Relaxed structures from a DFT study of perovskite SrTiO3 with 1 Hf for Ti in 4 formula units; (001) film clamped to the lattice of LaNiO3

They can include metastable forms, forms that only their symmetry keeps from distorting, and reference structures, such as a clean host or a free molecule. Many lattices were held, and may come from another functional. Learned potentials proposed many of the starting structures, and made any amorphous part.

A crystal, started in the perovskite structure (HfSr4Ti3O12), relaxed in PBEsol while clamped as a (001) film:
{"group": "P4", "cell": {"a": 5.368, "c": 8.194}, "sites": [["Hf", "1a", 0, 0, 0.7514], ["O", "1a", 0, 0, 0.012], ["O", "1a", 0, 0, 0.4991], ["O", "1b", 0.5, 0.5, 0.0139], ["O", "1b", 0.5, 0.5, 0.5068], ["O", "4d", 0.1967, 0.6792, 0.7574], ["O", "4d", 0.2157, 0.2843, 0.2567], ["Sr", "2c", 0, 0.5, 0.0078], ["Sr", "2c", 0, 0.5, 0.492], ["Ti", "1a", 0, 0, 0.251], ["Ti", "1b", 0.5, 0.5, 0.2382], ["Ti", "1b", 0.5, 0.5, 0.734]]}

A crystal, started in the perovskite structure (HfSr4Ti3O12), relaxed in r2SCAN+rVV10 while clamped as a (001) film:
{"group": "P4", "cell": {"a": 5.382, "c": 8.188}, "sites": [["Hf", "1a", 0, 0, 0.7518], ["O", "1a", 0, 0, 0.0118], ["O", "1a", 0, 0, 0.4989], ["O", "1b", 0.5, 0.5, 0.0137], ["O", "1b", 0.5, 0.5, 0.5069], ["O", "4d", 0.1988, 0.6818, 0.757], ["O", "4d", 0.2201, 0.2798, 0.2565], ["Sr", "2c", 0, 0.5, 0.008], ["Sr", "2c", 0, 0.5, 0.492], ["Ti", "1a", 0, 0, 0.2516], ["Ti", "1b", 0.5, 0.5, 0.2388], ["Ti", "1b", 0.5, 0.5, 0.735]]}

A crystal, started in the perovskite structure (HfSr4Ti3O12), relaxed in LDA while clamped as a (001) film:
{"group": "P4", "cell": {"a": 5.316, "c": 8.114}, "sites": [["Hf", "1a", 0, 0, 0.752], ["O", "1a", 0, 0, 0.0118], ["O", "1a", 0, 0, 0.4984], ["O", "1b", 0.5, 0.5, 0.0122], ["O", "1b", 0.5, 0.5, 0.5057], ["O", "4d", 0.1942, 0.6764, 0.757], ["O", "4d", 0.2135, 0.2865, 0.2564], ["Sr", "2c", 0, 0.5, 0.0086], ["Sr", "2c", 0, 0.5, 0.4926], ["Ti", "1a", 0, 0, 0.2518], ["Ti", "1b", 0.5, 0.5, 0.2391], ["Ti", "1b", 0.5, 0.5, 0.7354]]}
